Relaxed point defects in TiCd14Se16 (P-42m)

Each is one defect in a periodic cell, named by the atoms that it adds and removes. Nearby atoms may have rearranged, and its site needn't be the most stable one. Unless it was free, the lattice is the bulk crystal's, which may come from another functional.

One interstitial Cu atom (Cd28CuSe32Ti2, net moment 0.8 μB), relaxed in r2SCAN+rVV10 with the lattice free:
63
Lattice="-6.051 -6.051 0 -6.0623 6.0623 -0.0007 18.1685 -0.0154 -24.0436" pbc="T T T"
Ti 12.12 -0.021 -24.027
Se 7.55 1.492 -22.888
Se 10.607 4.549 -22.888
Se 10.602 -1.527 -22.826
Se 13.627 1.497 -22.826
Cd 12.157 -3.095 -21.281
Cd 15.195 -0.057 -21.281
Cd 9.032 0.035 -21.293
Cd 12.065 3.068 -21.293
Se 10.592 1.508 -19.757
Se 7.578 4.522 -19.752
Se 7.592 -1.543 -19.746
Se 4.517 1.532 -19.736
Cd 9.082 -3.033 -18.156
Cd 6.057 -0.008 -18.235
Cd 12.114 -0.015 -18.224
Cd 9.086 3.014 -18.189
Se 7.562 -4.563 -16.651
Se 4.553 -1.513 -16.67
Se 10.612 -1.513 -16.651
Se 7.562 1.495 -16.67
Cd 6.055 -3.031 -15.116
Cd 3.034 -0.009 -15.119
Cd 9.08 -0.006 -15.116
Cd 6.058 3.015 -15.119
Se 4.54 -4.542 -13.573
Se 1.521 -1.524 -13.576
Se 7.568 -1.519 -13.571
Se 4.546 1.503 -13.572
Cd 3.03 -3.032 -12.023
Cd 0 -0.002 -12.049
Cd 6.057 -0.008 -12.018
Cd 3.026 3.023 -12.043
Se 1.52 -4.544 -10.471
Se -1.513 -1.512 -10.499
Se 4.542 -1.523 -10.471
Se 1.51 1.511 -10.499
Cd -0.003 -3.018 -8.951
Cd 3.016 0.001 -8.951
Cd -3.017 -0.003 -8.947
Cd 0 3.015 -8.947
Se -1.518 -4.535 -7.408
Se -4.538 -1.515 -7.404
Se 1.49 -1.492 -7.392
Se -1.492 1.489 -7.386
Cd -3.027 -3.026 -5.866
Cd -6.061 0.007 -5.884
Cd -3.034 3.032 -5.919
Cd 0.001 -0.004 -5.791
Se -4.542 1.53 -4.355
Se -1.532 4.539 -4.355
Se -1.537 -1.534 -4.268
Se 1.532 1.534 -4.268
Cd -6.073 -2.981 -2.783
Cd -9.047 0.001 -2.775
Cd -3.072 0.02 -2.783
Cd -6.054 2.993 -2.775
Se -4.591 -1.463 -1.181
Se -7.511 1.458 -1.168
Se -1.54 1.537 -1.241
Se -4.521 4.518 -1.242
Ti 0.002 -0.004 -0.027
Cu -3.033 3.031 -0.009
